Relaxed structures: Pnma Ca3SiO(110) on P63/mmc WSe2(0001)

1 cell of Ca3SiO(110) on 8 of WSe2(0001), with [001] along [11-20]; the film is strained by −0.5% and −0.8% in the plane and +0.4% along its normal. The learned potential PET-MAD placed the film on the substrate, for up to three pairs of terminations. DFT then relaxed up to 6 Å on each side of the interface, with the rest of the substrate held and the rest of the film rigid, and the same atoms of each slab alone.

The interface (54 Ca, 18 O, 64 Se, 18 Si and 32 W atoms), relaxed in r2SCAN+rVV10:
186
Lattice="6.5986 0 0 0 11.4292 0 0 0 64" pbc="T T F"
Se 1.656 0.946 7.116
Se 4.955 0.946 7.116
Se 0.006 3.803 7.116
Se 3.306 3.803 7.116
Se 1.656 6.66 7.116
Se 4.955 6.66 7.116
Se 0.006 9.518 7.116
Se 3.306 9.518 7.116
W 0.004 1.898 8.779
W 3.303 1.898 8.779
W 1.653 4.755 8.779
W 4.953 4.755 8.779
W 0.004 7.613 8.779
W 3.303 7.613 8.779
W 1.653 10.47 8.779
W 4.953 10.47 8.779
Se 1.653 0.945 10.44
Se 4.953 0.945 10.44
Se 0.004 3.803 10.44
Se 3.303 3.803 10.44
Se 1.653 6.66 10.44
Se 4.953 6.66 10.44
Se 0.004 9.517 10.44
Se 3.303 9.517 10.44
Se 0 1.905 13.756
Se 3.299 1.905 13.756
Se 1.65 4.762 13.756
Se 4.949 4.762 13.756
Se 0 7.619 13.756
Se 3.299 7.619 13.756
Se 1.65 10.477 13.756
Se 4.949 10.477 13.756
W 1.65 0.952 15.422
W 4.949 0.952 15.422
W 0 3.81 15.422
W 3.299 3.81 15.422
W 1.65 6.667 15.422
W 4.949 6.667 15.422
W 0 9.524 15.422
W 3.299 9.524 15.422
Se 0 1.905 17.088
Se 3.299 1.905 17.088
Se 1.65 4.762 17.088
Se 4.949 4.762 17.088
Se 0 7.619 17.088
Se 3.299 7.619 17.088
Se 1.65 10.477 17.088
Se 4.949 10.477 17.088
Se 1.65 0.952 20.297
Se 4.949 0.952 20.297
Se 0 3.81 20.297
Se 3.299 3.81 20.297
Se 1.65 6.667 20.297
Se 4.949 6.667 20.297
Se 0 9.524 20.297
Se 3.299 9.524 20.297
W 0 1.905 21.964
W 3.299 1.905 21.964
W 1.65 4.762 21.964
W 4.949 4.762 21.964
W 0 7.619 21.964
W 3.299 7.619 21.964
W 1.65 10.477 21.964
W 4.949 10.477 21.964
Se 1.65 0.952 23.63
Se 4.949 0.952 23.63
Se 0 3.81 23.63
Se 3.299 3.81 23.63
Se 1.65 6.667 23.63
Se 4.949 6.667 23.63
Se 0 9.524 23.63
Se 3.299 9.524 23.63
Se 3.245 1.919 26.875
Se 6.561 1.923 26.874
Se 1.594 4.768 26.877
Se 4.897 4.776 26.916
Se 3.249 7.633 26.907
Se 6.55 7.637 26.9
Se 1.595 10.487 26.913
Se 4.901 10.474 26.878
W 4.907 0.95 28.514
W 1.6 0.985 28.563
W 3.217 3.809 28.564
W 6.572 3.807 28.568
W 1.589 6.664 28.552
W 4.909 6.7 28.574
W 3.268 9.548 28.569
W 6.526 9.532 28.579
Se 3.263 1.918 30.241
Se 6.555 1.906 30.242
Se 4.884 4.775 30.234
Se 3.243 7.637 30.23
Se 1.598 10.494 30.228
Se 1.589 4.732 30.263
Se 6.555 7.628 30.253
Se 4.892 10.515 30.254
Ca 5.196 3.03 32.773
Ca 2.878 5.802 32.765
Ca 2.862 0.311 32.876
Si 1.725 3.037 32.964
O 4.751 1.156 34.03
O 1.619 6.776 34.191
Ca 6.475 7.867 34.842
Ca 0.163 1.69 35.188
Ca 1.185 4.902 35.319
Si 4.752 5.055 35.333
Ca 3.401 2.363 35.418
Si 1.701 10.532 35.441
Ca 4.725 10.785 35.494
Ca 3.029 7.692 35.614
O 4.932 8.729 36.603
O 1.542 2.98 36.717
Ca 0.078 9.646 37.871
Ca 1.782 1.08 38.046
Ca 6.396 3.715 38.04
Ca 5.149 6.777 37.95
Si 4.903 1.058 38.057
Ca 3.067 4.17 38.056
Si 1.595 6.826 38.172
Ca 3.36 9.572 38.217
O 4.893 4.891 39.396
O 1.594 10.605 39.396
Ca 6.499 0.234 40.626
Si 1.589 2.973 40.738
Ca 3.289 6.004 40.7
Ca 1.38 8.698 40.749
Ca 4.679 2.989 40.755
Ca 6.59 5.684 40.805
Si 4.889 8.712 40.77
Ca 3.2 0.026 40.88
O 4.891 1.082 42.114
O 1.592 6.797 42.114
Ca 6.588 2.139 43.343
Ca 3.198 7.91 43.418
Ca 1.811 4.894 43.472
Si 4.904 4.878 43.455
Ca 6.496 7.59 43.523
Si 1.604 10.618 43.488
Ca 5.11 10.604 43.466
Ca 3.286 1.932 43.598
O 1.594 2.988 44.831
O 4.893 8.703 44.831
Ca 6.499 4.046 46.062
Ca 3.289 9.816 46.136
Ca 1.38 1.081 46.185
Si 4.889 1.095 46.206
Si 1.589 6.786 46.173
Ca 4.679 6.802 46.191
Ca 6.59 9.497 46.24
Ca 3.2 3.839 46.315
O 4.891 4.895 47.55
O 1.592 10.609 47.55
Ca 6.588 5.951 48.779
Ca 3.198 0.293 48.854
Si 1.604 3.001 48.923
Ca 5.11 2.987 48.901
Ca 1.811 8.707 48.907
Si 4.904 8.691 48.891
Ca 3.286 5.744 49.033
Ca 6.496 11.403 48.959
O 4.893 1.086 50.267
O 1.594 6.8 50.267
Ca 6.499 7.858 51.497
Si 1.617 10.576 51.507
Ca 0.141 1.785 51.596
Ca 3.407 2.274 51.63
Ca 1.386 4.894 51.609
Si 4.885 4.92 51.591
Ca 4.645 10.624 51.69
Ca 3.159 7.728 51.752
O 1.632 2.997 52.934
O 4.863 8.68 53.037
Ca 0.124 9.732 54.099
Ca 6.34 3.552 54.221
Ca 5.06 6.633 54.158
Si 1.504 6.91 54.18
Si 5.011 0.898 54.325
Ca 2.021 1.132 54.365
Ca 2.964 4.326 54.458
Ca 3.289 9.576 54.718
O 1.573 10.667 55.496
O 5.009 4.819 55.62
Ca 0.35 5.613 56.672
Si 1.439 2.98 56.795
Ca 0.346 0.29 56.878
Ca 4.506 2.993 56.894

The strained slab of Pnma Ca3SiO(110) alone (54 Ca, 18 O and 18 Si atoms), relaxed in r2SCAN+rVV10:
90
Lattice="6.5986 0 0 0 11.4292 0 0 0 38.4" pbc="T T F"
Ca 5.232 2.99 7.111
Si 1.734 3.014 7.19
Ca 2.821 5.7 7.156
Ca 2.82 0.375 7.319
O 4.747 1.156 8.393
O 1.611 6.754 8.543
Ca 6.492 7.834 9.33
Ca 0.187 1.693 9.536
Ca 1.178 4.865 9.666
Si 4.757 5.066 9.683
Ca 3.415 2.397 9.788
Si 1.689 10.523 9.812
Ca 4.728 10.785 9.868
Ca 3.044 7.676 9.954
O 4.921 8.729 10.988
O 1.539 2.983 11.084
Ca 5.131 6.783 12.338
Ca 0.051 9.661 12.264
Ca 1.779 1.089 12.416
Si 4.895 1.065 12.417
Ca 6.387 3.719 12.408
Ca 3.044 4.18 12.434
Si 1.575 6.835 12.512
Ca 3.338 9.565 12.581
O 4.879 4.898 13.761
O 1.579 10.613 13.761
Ca 6.484 0.241 14.991
Si 1.575 2.981 15.102
Ca 4.665 2.997 15.12
Ca 3.275 6.012 15.065
Ca 1.366 8.706 15.114
Si 4.875 8.72 15.135
Ca 3.186 0.034 15.244
Ca 6.576 5.692 15.169
O 4.877 1.09 16.479
O 1.578 6.805 16.479
Ca 6.573 2.147 17.708
Ca 1.797 4.902 17.837
Si 4.889 4.886 17.82
Ca 3.183 7.918 17.783
Ca 5.096 10.611 17.831
Ca 6.481 7.598 17.888
Si 1.59 10.626 17.852
Ca 3.272 1.94 17.963
O 1.579 2.996 19.196
O 4.879 8.711 19.196
Ca 6.484 4.054 20.426
Ca 1.366 1.089 20.55
Si 1.575 6.793 20.538
Ca 3.275 9.824 20.501
Si 4.875 1.103 20.57
Ca 4.665 6.809 20.555
Ca 6.576 9.504 20.605
Ca 3.186 3.847 20.68
O 4.877 4.902 21.914
O 1.578 10.617 21.915
Ca 6.573 5.959 23.143
Ca 3.183 0.301 23.218
Si 1.59 3.009 23.288
Ca 5.096 2.994 23.266
Ca 1.797 8.714 23.272
Si 4.889 8.698 23.255
Ca 6.481 11.411 23.324
Ca 3.272 5.752 23.398
O 4.879 1.094 24.631
O 1.579 6.808 24.632
Ca 6.484 7.866 25.862
Si 1.602 10.584 25.872
Ca 0.127 1.792 25.961
Ca 3.392 2.282 25.995
Ca 1.372 4.902 25.974
Si 4.871 4.927 25.955
Ca 3.145 7.735 26.117
Ca 4.631 10.632 26.055
O 1.618 3.005 27.298
O 4.849 8.688 27.401
Ca 5.045 6.641 28.523
Si 1.49 6.918 28.545
Ca 0.11 9.74 28.464
Ca 6.326 3.559 28.585
Si 4.997 0.906 28.69
Ca 2.007 1.14 28.73
Ca 2.95 4.333 28.823
Ca 3.275 9.584 29.083
O 1.559 10.675 29.861
O 4.994 4.827 29.985
Ca 0.336 5.621 31.037
Ca 0.332 0.298 31.242
Si 1.425 2.987 31.16
Ca 4.492 3.001 31.259

The interface (54 Ca, 18 O, 64 Se, 18 Si and 32 W atoms), relaxed in r2SCAN+rVV10:
186
Lattice="6.5986 0 0 0 11.4292 0 0 0 64" pbc="T T F"
Se 1.656 0.946 7.109
Se 4.955 0.946 7.109
Se 0.006 3.803 7.109
Se 3.306 3.803 7.109
Se 1.656 6.66 7.109
Se 4.955 6.66 7.109
Se 0.006 9.518 7.109
Se 3.306 9.518 7.109
W 0.004 1.898 8.773
W 3.303 1.898 8.773
W 1.653 4.755 8.773
W 4.953 4.755 8.773
W 0.004 7.613 8.773
W 3.303 7.613 8.773
W 1.653 10.47 8.773
W 4.953 10.47 8.773
Se 1.653 0.945 10.433
Se 4.953 0.945 10.433
Se 0.004 3.803 10.433
Se 3.303 3.803 10.433
Se 1.653 6.66 10.433
Se 4.953 6.66 10.433
Se 0.004 9.517 10.433
Se 3.303 9.517 10.433
Se 0 1.905 13.749
Se 3.299 1.905 13.749
Se 1.65 4.762 13.749
Se 4.949 4.762 13.749
Se 0 7.619 13.749
Se 3.299 7.619 13.749
Se 1.65 10.477 13.749
Se 4.949 10.477 13.749
W 1.65 0.952 15.415
W 4.949 0.952 15.415
W 0 3.81 15.415
W 3.299 3.81 15.415
W 1.65 6.667 15.415
W 4.949 6.667 15.415
W 0 9.524 15.415
W 3.299 9.524 15.415
Se 0 1.905 17.082
Se 3.299 1.905 17.082
Se 1.65 4.762 17.082
Se 4.949 4.762 17.082
Se 0 7.619 17.082
Se 3.299 7.619 17.082
Se 1.65 10.477 17.082
Se 4.949 10.477 17.082
Se 1.65 0.952 20.291
Se 4.949 0.952 20.291
Se 0 3.81 20.291
Se 3.299 3.81 20.291
Se 1.65 6.667 20.291
Se 4.949 6.667 20.291
Se 0 9.524 20.291
Se 3.299 9.524 20.291
W 0 1.905 21.957
W 3.299 1.905 21.957
W 1.65 4.762 21.957
W 4.949 4.762 21.957
W 0 7.619 21.957
W 3.299 7.619 21.957
W 1.65 10.477 21.957
W 4.949 10.477 21.957
Se 1.65 0.952 23.623
Se 4.949 0.952 23.623
Se 0 3.81 23.623
Se 3.299 3.81 23.623
Se 1.65 6.667 23.623
Se 4.949 6.667 23.623
Se 0 9.524 23.623
Se 3.299 9.524 23.623
Se 3.257 1.91 26.899
Se 6.563 1.897 26.863
Se 1.625 4.775 26.861
Se 4.907 4.771 26.862
Se 3.256 7.62 26.863
Se 6.559 7.627 26.902
Se 1.613 10.488 26.886
Se 4.911 10.485 26.893
W 3.263 3.836 28.549
W 6.568 3.802 28.5
W 3.251 9.515 28.538
W 1.59 0.955 28.564
W 4.93 0.971 28.555
W 1.636 6.659 28.554
W 4.878 6.66 28.55
W 6.571 9.552 28.559
Se 3.26 1.916 30.214
Se 6.554 1.937 30.24
Se 1.619 4.757 30.227
Se 4.925 4.769 30.227
Se 3.251 7.585 30.249
Se 6.547 7.627 30.22
Se 1.619 10.48 30.238
Se 4.905 10.489 30.215
Ca 4.545 8.656 32.748
Ca 0.268 5.88 32.755
Ca 4.516 3.166 32.872
Si 3.386 5.892 32.953
O 6.416 4.016 34.02
O 3.292 9.639 34.175
Ca 1.57 10.744 34.874
Ca 1.819 4.57 35.201
Ca 2.848 7.768 35.303
Si 6.422 7.916 35.319
Si 3.364 1.975 35.449
Ca 5.061 5.225 35.393
Ca 6.395 2.226 35.487
Ca 4.716 10.546 35.584
O 6.596 0.171 36.596
O 3.22 5.851 36.711
Ca 1.704 1.118 37.905
Ca 0.227 9.652 37.947
Ca 3.454 3.949 38.035
Ca 4.785 7.024 38
Si 6.585 3.939 38.064
Ca 1.52 6.614 38.08
Si 3.255 9.688 38.138
Ca 4.986 0.981 38.17
O 3.267 2.051 39.389
O 6.566 7.765 39.389
Ca 4.872 8.823 40.619
Ca 3.053 0.15 40.748
Si 6.562 0.134 40.731
Ca 1.662 3.164 40.694
Ca 6.352 5.859 40.743
Ca 4.963 2.845 40.798
Si 3.262 5.873 40.763
Ca 1.573 8.616 40.873
O 6.564 3.958 42.108
O 3.265 9.672 42.107
Ca 4.961 10.728 43.336
Si 3.277 2.039 43.448
Ca 1.571 5.07 43.411
Ca 0.185 2.055 43.465
Ca 4.869 4.751 43.517
Ca 3.484 7.764 43.459
Si 6.576 7.779 43.481
Ca 1.66 10.521 43.591
O 6.566 0.149 44.825
O 3.267 5.863 44.824
Ca 4.872 1.206 46.055
Ca 1.662 6.977 46.129
Si 6.562 3.946 46.166
Ca 3.053 3.962 46.184
Ca 4.963 6.657 46.233
Si 3.262 9.685 46.199
Ca 6.352 9.671 46.178
Ca 1.573 0.999 46.308
O 3.265 2.055 47.543
O 6.564 7.77 47.543
Ca 4.961 3.112 48.772
Ca 1.571 8.883 48.847
Ca 3.484 0.147 48.895
Si 6.576 0.162 48.916
Ca 0.185 5.867 48.901
Si 3.277 5.851 48.884
Ca 1.66 2.905 49.027
Ca 4.869 8.563 48.952
O 6.566 3.961 50.26
O 3.267 9.676 50.26
Si 3.28 2.045 51.522
Ca 4.872 5.019 51.49
Ca 1.577 10.751 51.496
Si 6.523 7.745 51.568
Ca 3.043 7.762 51.605
Ca 6.306 2.048 51.678
Ca 1.657 4.695 51.682
Ca 4.854 10.559 51.713
O 3.262 5.854 52.92
O 6.53 0.113 53.023
Ca 1.773 1.173 54.11
Ca 0.122 9.494 54.146
Si 3.179 9.765 54.148
Si 0.075 3.762 54.344
Ca 1.421 6.423 54.256
Ca 3.693 3.992 54.366
Ca 4.663 7.15 54.385
Ca 4.929 1.001 54.682
O 3.231 2.101 55.496
O 0.083 7.702 55.618
Ca 2.055 8.499 56.651
Si 3.118 5.859 56.791
Ca 2.002 3.172 56.869
Ca 6.163 5.912 56.916

The strained slab of Pnma Ca3SiO(110) alone (54 Ca, 18 O and 18 Si atoms), relaxed in r2SCAN+rVV10:
90
Lattice="6.5986 0 0 0 11.4292 0 0 0 38.4" pbc="T T F"
Ca 0.31 5.826 7.089
Ca 4.498 8.55 7.143
Si 3.4 5.867 7.18
Ca 4.473 3.225 7.32
O 6.415 4.01 8.385
O 3.292 9.616 8.528
Ca 1.599 10.711 9.367
Ca 1.846 4.569 9.553
Ca 2.844 7.728 9.649
Si 6.432 7.923 9.672
Si 3.355 1.964 9.823
Ca 5.081 5.257 9.763
Ca 6.402 2.221 9.862
Ca 4.74 10.524 9.926
O 6.589 0.168 10.982
O 3.222 5.852 11.078
Ca 1.673 1.135 12.305
Ca 0.213 9.656 12.339
Si 6.581 3.945 12.423
Ca 3.457 3.957 12.408
Ca 1.513 6.616 12.447
Ca 4.765 7.035 12.377
Ca 4.961 0.969 12.533
Si 3.24 9.694 12.479
O 3.255 2.056 13.755
O 6.555 7.771 13.755
Ca 4.861 8.829 14.985
Si 6.551 0.139 15.097
Ca 3.041 0.155 15.114
Ca 1.651 3.17 15.059
Si 3.251 5.878 15.129
Ca 6.341 5.864 15.108
Ca 4.952 2.85 15.164
Ca 1.562 8.621 15.239
O 6.553 3.963 16.474
O 3.254 9.677 16.473
Ca 4.95 10.734 17.702
Si 3.266 2.044 17.814
Ca 0.174 2.06 17.831
Ca 1.56 5.075 17.777
Ca 3.473 7.769 17.825
Si 6.565 7.784 17.847
Ca 4.858 4.756 17.883
Ca 1.649 10.527 17.957
O 6.555 0.154 19.191
O 3.255 5.869 19.19
Ca 4.861 1.212 20.421
Ca 3.041 3.967 20.55
Si 6.551 3.951 20.532
Ca 1.651 6.982 20.495
Ca 6.341 9.677 20.544
Ca 4.952 6.662 20.599
Si 3.251 9.69 20.565
Ca 1.562 1.005 20.674
O 3.254 2.061 21.909
O 6.553 7.775 21.909
Ca 4.95 3.117 23.138
Si 3.266 5.856 23.25
Ca 1.56 8.888 23.213
Ca 3.473 0.152 23.261
Si 6.565 0.167 23.282
Ca 0.174 5.872 23.267
Ca 4.858 8.569 23.318
Ca 1.649 2.91 23.392
O 6.555 3.966 24.626
O 3.255 9.681 24.626
Si 3.269 2.05 25.888
Ca 4.861 5.024 25.856
Si 6.512 7.751 25.934
Ca 1.566 10.756 25.862
Ca 6.295 2.053 26.044
Ca 1.646 4.7 26.047
Ca 3.032 7.767 25.97
Ca 4.843 10.564 26.078
O 3.251 5.859 27.285
O 6.519 0.118 27.389
Ca 1.762 1.179 28.476
Ca 0.111 9.499 28.512
Si 3.167 9.771 28.514
Ca 1.409 6.428 28.622
Si 0.064 3.767 28.71
Ca 3.682 3.997 28.732
Ca 4.652 7.155 28.751
Ca 4.918 1.006 29.047
O 3.22 2.106 29.862
O 0.072 7.707 29.983
Ca 2.043 8.505 31.017
Ca 1.991 3.177 31.235
Si 3.107 5.864 31.157
Ca 6.152 5.917 31.282

The interface (54 Ca, 18 O, 64 Se, 18 Si and 32 W atoms), relaxed in r2SCAN+rVV10:
186
Lattice="6.5986 0 0 0 11.4292 0 0 0 64" pbc="T T F"
Se 1.656 0.946 7.05
Se 4.955 0.946 7.05
Se 0.006 3.803 7.05
Se 3.306 3.803 7.05
Se 1.656 6.66 7.05
Se 4.955 6.66 7.05
Se 0.006 9.518 7.05
Se 3.306 9.518 7.05
W 0.004 1.898 8.713
W 3.303 1.898 8.713
W 1.653 4.755 8.713
W 4.953 4.755 8.713
W 0.004 7.613 8.713
W 3.303 7.613 8.713
W 1.653 10.47 8.713
W 4.953 10.47 8.713
Se 1.653 0.945 10.374
Se 4.953 0.945 10.374
Se 0.004 3.803 10.374
Se 3.303 3.803 10.374
Se 1.653 6.66 10.374
Se 4.953 6.66 10.374
Se 0.004 9.517 10.374
Se 3.303 9.517 10.374
Se 0 1.905 13.69
Se 3.299 1.905 13.69
Se 1.65 4.762 13.69
Se 4.949 4.762 13.69
Se 0 7.619 13.69
Se 3.299 7.619 13.69
Se 1.65 10.477 13.69
Se 4.949 10.477 13.69
W 1.65 0.952 15.356
W 4.949 0.952 15.356
W 0 3.81 15.356
W 3.299 3.81 15.356
W 1.65 6.667 15.356
W 4.949 6.667 15.356
W 0 9.524 15.356
W 3.299 9.524 15.356
Se 0 1.905 17.022
Se 3.299 1.905 17.022
Se 1.65 4.762 17.022
Se 4.949 4.762 17.022
Se 0 7.619 17.022
Se 3.299 7.619 17.022
Se 1.65 10.477 17.022
Se 4.949 10.477 17.022
Se 1.65 0.952 20.232
Se 4.949 0.952 20.232
Se 0 3.81 20.232
Se 3.299 3.81 20.232
Se 1.65 6.667 20.232
Se 4.949 6.667 20.232
Se 0 9.524 20.232
Se 3.299 9.524 20.232
W 0 1.905 21.898
W 3.299 1.905 21.898
W 1.65 4.762 21.898
W 4.949 4.762 21.898
W 0 7.619 21.898
W 3.299 7.619 21.898
W 1.65 10.477 21.898
W 4.949 10.477 21.898
Se 1.65 0.952 23.564
Se 4.949 0.952 23.564
Se 0 3.81 23.564
Se 3.299 3.81 23.564
Se 1.65 6.667 23.564
Se 4.949 6.667 23.564
Se 0 9.524 23.564
Se 3.299 9.524 23.564
Se 3.256 1.914 26.821
Se 6.555 1.917 26.837
Se 1.611 4.767 26.808
Se 4.907 4.778 26.847
Se 3.257 7.629 26.845
Se 6.541 7.635 26.787
Se 4.905 10.475 26.812
Se 1.605 10.477 26.857
W 4.89 0.949 28.479
W 1.619 0.983 28.5
W 3.234 3.81 28.499
W 6.585 3.835 28.498
W 1.556 6.663 28.46
W 4.943 6.704 28.505
W 3.291 9.537 28.511
W 6.521 9.491 28.502
Se 6.549 1.924 30.146
Se 4.906 4.766 30.148
Se 3.262 1.913 30.182
Se 1.614 4.791 30.185
Se 3.233 7.603 30.157
Se 6.541 7.64 30.228
Se 1.589 10.483 30.162
Se 4.906 10.457 30.204
Ca 6.398 0.116 32.625
Ca 4.118 6.052 32.849
Ca 2.186 8.877 32.764
Si 5.233 8.796 32.882
O 2.185 6.921 33.969
O 5.266 1.091 34.138
Ca 3.532 2.133 34.915
Ca 0.242 7.825 35.097
Ca 1.733 5.072 35.273
Si 1.816 10.738 35.288
Ca 4.936 10.655 35.304
Si 5.205 4.92 35.41
Ca 0.09 2.002 35.52
Ca 3.545 7.737 35.551
O 1.931 3.07 36.532
O 5.257 8.751 36.709
Ca 0.363 9.802 37.847
Ca 2.164 1.131 37.929
Ca 3.616 4.061 37.87
Si 1.945 6.846 38.035
Ca 5.459 6.849 38.024
Si 5.229 1.13 38.08
Ca 0.32 3.89 38.091
Ca 3.692 9.639 38.197
O 5.248 4.946 39.356
O 1.949 10.66 39.357
Ca 0.255 0.289 40.587
Si 1.944 3.028 40.698
Ca 5.034 3.044 40.716
Ca 3.644 6.059 40.661
Ca 1.735 8.753 40.71
Si 5.244 8.767 40.731
Ca 3.555 0.082 40.84
Ca 0.346 5.739 40.765
O 5.246 1.137 42.075
O 1.947 6.852 42.075
Ca 0.344 2.194 43.304
Ca 2.166 4.949 43.433
Si 5.258 4.933 43.416
Ca 3.553 7.965 43.379
Si 1.959 10.673 43.448
Ca 5.465 10.659 43.427
Ca 0.252 7.645 43.484
Ca 3.641 1.987 43.559
O 1.949 3.043 44.792
O 5.248 8.758 44.792
Ca 0.255 4.101 46.022
Ca 1.735 1.137 46.145
Si 1.944 6.841 46.134
Ca 3.644 9.871 46.096
Si 5.244 1.15 46.166
Ca 5.034 6.857 46.151
Ca 0.346 9.552 46.201
Ca 3.555 3.894 46.276
O 5.246 4.95 47.51
O 1.947 10.664 47.511
Ca 0.344 6.006 48.739
Ca 3.553 0.348 48.814
Ca 0.252 0.029 48.919
Ca 5.465 3.042 48.862
Si 1.959 3.056 48.884
Si 5.258 8.746 48.851
Ca 2.166 8.762 48.868
Ca 3.641 5.799 48.994
O 5.248 1.141 50.227
O 1.949 6.855 50.227
Ca 3.61 2.218 51.517
Si 5.277 4.964 51.514
Ca 0.255 7.913 51.458
Si 1.949 10.674 51.509
Ca 4.99 10.664 51.549
Ca 1.713 4.955 51.631
Ca 0.314 1.991 51.691
Ca 3.568 7.69 51.754
O 5.248 8.782 52.895
O 1.964 3.035 53.027
Ca 0.373 9.862 53.95
Si 5.26 1.185 54.116
Ca 3.747 4.175 54.078
Si 2.075 6.82 54.289
Ca 2.193 1.063 54.353
Ca 5.628 6.946 54.372
Ca 0.302 3.943 54.608
Ca 3.688 9.672 54.553
O 5.218 5.033 55.481
O 1.653 10.637 55.627
Ca 6.251 0.011 56.636
Ca 1.612 8.69 56.809
Si 5.216 8.749 56.889
Ca 4.115 6.065 56.962

The strained slab of Pnma Ca3SiO(110) alone (54 Ca, 18 O and 18 Si atoms), relaxed in r2SCAN+rVV10:
90
Lattice="6.5986 0 0 0 11.4292 0 0 0 38.4" pbc="T T F"
Ca 6.317 0.027 7.018
Si 5.24 8.78 7.09
Ca 2.234 8.851 7.141
Ca 4.19 6.096 7.341
O 2.214 6.907 8.361
O 5.248 1.078 8.507
Ca 3.551 2.123 9.396
Ca 0.182 7.838 9.402
Ca 1.732 5.072 9.691
Ca 4.893 10.613 9.656
Si 1.786 10.726 9.652
Si 5.212 4.907 9.829
Ca 0.108 1.959 9.893
Ca 3.483 7.759 10
O 1.924 3.06 10.941
O 5.24 8.751 11.096
Ca 0.366 9.798 12.212
Ca 2.151 1.131 12.342
Ca 3.597 4.066 12.289
Si 1.939 6.842 12.445
Ca 5.467 6.849 12.412
Si 5.215 1.128 12.456
Ca 0.3 3.871 12.484
Ca 3.711 9.649 12.616
O 5.237 4.945 13.75
O 1.938 10.659 13.75
Ca 0.244 0.288 14.98
Si 1.934 3.028 15.092
Ca 5.023 3.044 15.109
Ca 3.633 6.058 15.055
Ca 1.724 8.753 15.104
Si 5.233 8.767 15.124
Ca 3.544 0.081 15.234
Ca 0.335 5.739 15.159
O 5.236 1.137 16.468
O 1.936 6.851 16.469
Ca 0.333 2.193 17.697
Ca 2.155 4.949 17.826
Si 5.248 4.933 17.809
Ca 3.542 7.964 17.772
Si 1.948 10.672 17.842
Ca 5.455 10.658 17.82
Ca 0.241 7.645 17.878
Ca 3.63 1.986 17.952
O 1.938 3.042 19.186
O 5.237 8.757 19.186
Ca 0.244 4.1 20.416
Ca 1.724 1.136 20.539
Si 1.934 6.84 20.527
Ca 5.023 6.856 20.545
Ca 3.633 9.871 20.49
Si 5.233 1.15 20.56
Ca 0.335 9.551 20.594
Ca 3.544 3.893 20.669
O 5.236 4.949 21.904
O 1.936 10.664 21.904
Ca 0.333 6.005 23.133
Ca 3.542 0.347 23.208
Si 5.248 8.745 23.245
Ca 0.241 0.028 23.313
Ca 5.455 3.041 23.256
Si 1.948 3.055 23.277
Ca 2.155 8.761 23.262
Ca 3.63 5.798 23.388
O 5.237 1.14 24.621
O 1.938 6.855 24.621
Ca 3.6 2.217 25.911
Si 5.266 4.963 25.907
Ca 0.244 7.913 25.851
Si 1.938 10.674 25.902
Ca 4.979 10.663 25.943
Ca 1.702 4.954 26.025
Ca 0.304 1.99 26.085
Ca 3.557 7.689 26.148
O 5.237 8.781 27.289
O 1.953 3.034 27.421
Ca 0.363 9.861 28.344
Si 5.25 1.184 28.509
Ca 3.736 4.175 28.472
Ca 2.182 1.063 28.747
Si 2.064 6.819 28.682
Ca 5.617 6.945 28.766
Ca 3.677 9.671 28.946
Ca 0.291 3.942 29.002
O 5.207 5.032 29.874
O 1.643 10.636 30.02
Ca 6.24 0.01 31.03
Ca 1.601 8.689 31.203
Si 5.205 8.748 31.282
Ca 4.104 6.064 31.356
